Relaxed point defects in Ti8C2N (C2/m)

Each is one defect in a periodic cell, named by the atoms that it adds and removes. Nearby atoms may have rearranged, and its site needn't be the most stable one. Unless it was free, the lattice is the bulk crystal's, which may come from another functional.

One Ti vacancy (C12N6Ti47), relaxed in r2SCAN:
65
Lattice="9.5002 0 0.0091 -4.6342 -3.5409 -9.074 0.1159 7.0819 -9.0695" pbc="T T T"
N -4.474 3.55 -18.046
Ti -0.797 3.532 -17.005
C 1.262 3.539 -16.978
Ti 3.302 3.551 -16.957
Ti -0.867 1.505 -14.685
Ti 3.95 2.092 -14.731
C -1.096 3.542 -14.715
Ti 1.215 3.54 -14.723
N 4.943 3.539 -13.66
N 0.156 0.016 -13.611
Ti 6.056 2.102 -12.783
Ti 6.055 4.983 -12.788
C -3.532 0.016 -12.464
Ti 3.881 0.001 -12.484
Ti 1.151 1.465 -12.525
Ti -0.815 3.548 -12.461
C 1.262 3.543 -12.463
Ti 1.151 5.622 -12.496
Ti -1.492 -0.011 -12.417
Ti 3.311 3.542 -12.44
Ti 6.508 3.567 -10.366
Ti 1.782 -0.023 -10.253
C 3.822 -0.009 -10.214
Ti 5.917 0.011 -10.202
Ti -0.873 1.47 -10.154
Ti 3.871 2.074 -10.157
Ti 1.172 3.548 -10.188
C -0.953 3.555 -10.206
Ti 3.932 -2.081 -10.115
Ti -0.87 -1.462 -10.145
Ti 3.881 5.003 -10.148
Ti -0.813 5.623 -10.118
N 0.118 -0.002 -9.068
N 4.885 3.54 -9.109
Ti 1.077 -1.465 -7.964
Ti 1.089 1.475 -7.999
Ti 5.853 2.07 -8.03
Ti 5.845 5.003 -7.998
Ti -1.552 0.016 -7.887
Ti 3.811 0.014 -7.922
C 5.909 -0.029 -7.923
Ti -0.935 3.535 -7.931
Ti 3.214 3.528 -7.899
C 1.171 3.571 -7.92
Ti 5.883 -2.091 -7.758
Ti 1.125 5.634 -7.775
Ti 3.838 -2.092 -5.657
Ti 1.7 0.002 -5.706
C 3.734 0.005 -5.671
Ti 5.835 0.117 -5.655
Ti 1.084 3.429 -5.66
Ti 6.446 3.533 -5.732
C 8.481 3.537 -5.667
Ti -0.98 -1.503 -5.6
Ti -0.933 1.452 -5.606
Ti 3.812 2.09 -5.612
N 0.041 -0.011 -4.517
Ti 3.765 -0.008 -3.412
C 5.854 -0.015 -3.384
Ti 1.033 1.461 -3.416
Ti 5.774 2.078 -3.443
Ti 7.894 0.016 -3.313
Ti 1.678 -0.004 -1.089
C 3.708 -0.004 -1.143
Ti 5.804 -0.014 -1.135
